Relaxed structures: Pnma BaCO3(001) on P63mc GaN(10-10)

1 cell of BaCO3(001) on 2 of GaN(10-10), with [010] along [0001]; the film is strained by +1.5% and −2.6% in the plane and +1.0% along its normal. The learned potential PET-MAD placed the film on the substrate, for up to three pairs of terminations. DFT then relaxed up to 6 Å on each side of the interface, with the rest of the substrate held and the rest of the film rigid, and the same atoms of each slab alone.

The strained slab of Pnma BaCO3(001) alone (10 Ba, 10 C and 30 O atoms), relaxed in r2SCAN+rVV10:
50
Lattice="0 5.1828 0 -6.3647 0 0 0 0 34.56" pbc="T T F"
Ba -3.393 0.275 6.949
O -4.34 2.871 6.902
O -1.418 1.751 7.722
O -1.407 3.995 7.733
C -4.494 2.867 8.172
C -1.379 2.869 8.346
O -4.542 1.75 8.825
O -4.534 3.979 8.836
O -1.288 2.863 9.647
Ba -0.279 0.28 9.796
Ba -3.5 2.854 11.247
O -2.485 0.238 11.422
O -5.406 1.326 12.202
O -5.841 4.33 12.181
C -2.438 0.234 12.712
C -5.622 0.234 12.841
O -2.227 1.326 13.354
O -2.652 4.329 13.372
O -5.66 0.234 14.137
Ba -0.321 2.84 14.301
Ba -3.461 0.24 15.756
O -4.485 2.85 15.917
O -1.562 1.757 16.705
O -1.117 3.935 16.682
C -4.525 2.849 17.214
C -1.342 2.85 17.344
O -4.736 1.754 17.853
O -4.308 3.934 17.878
O -1.303 2.852 18.64
Ba -0.277 0.243 18.804
Ba -3.501 2.842 20.259
O -2.477 0.233 20.421
O -5.406 1.326 21.207
O -5.841 4.33 21.187
C -2.438 0.234 21.718
C -5.622 0.234 21.847
O -2.227 1.326 22.359
O -2.652 4.329 22.378
O -5.67 0.236 23.136
Ba -0.322 2.854 23.314
Ba -3.462 0.274 24.756
O -4.457 2.862 24.909
O -1.373 1.747 25.746
O -1.355 3.971 25.735
C -4.559 2.867 26.208
C -1.314 2.861 26.399
O -4.61 1.751 26.832
O -4.585 3.991 26.823
Ba -0.203 0.269 27.608
O -1.145 2.865 27.667
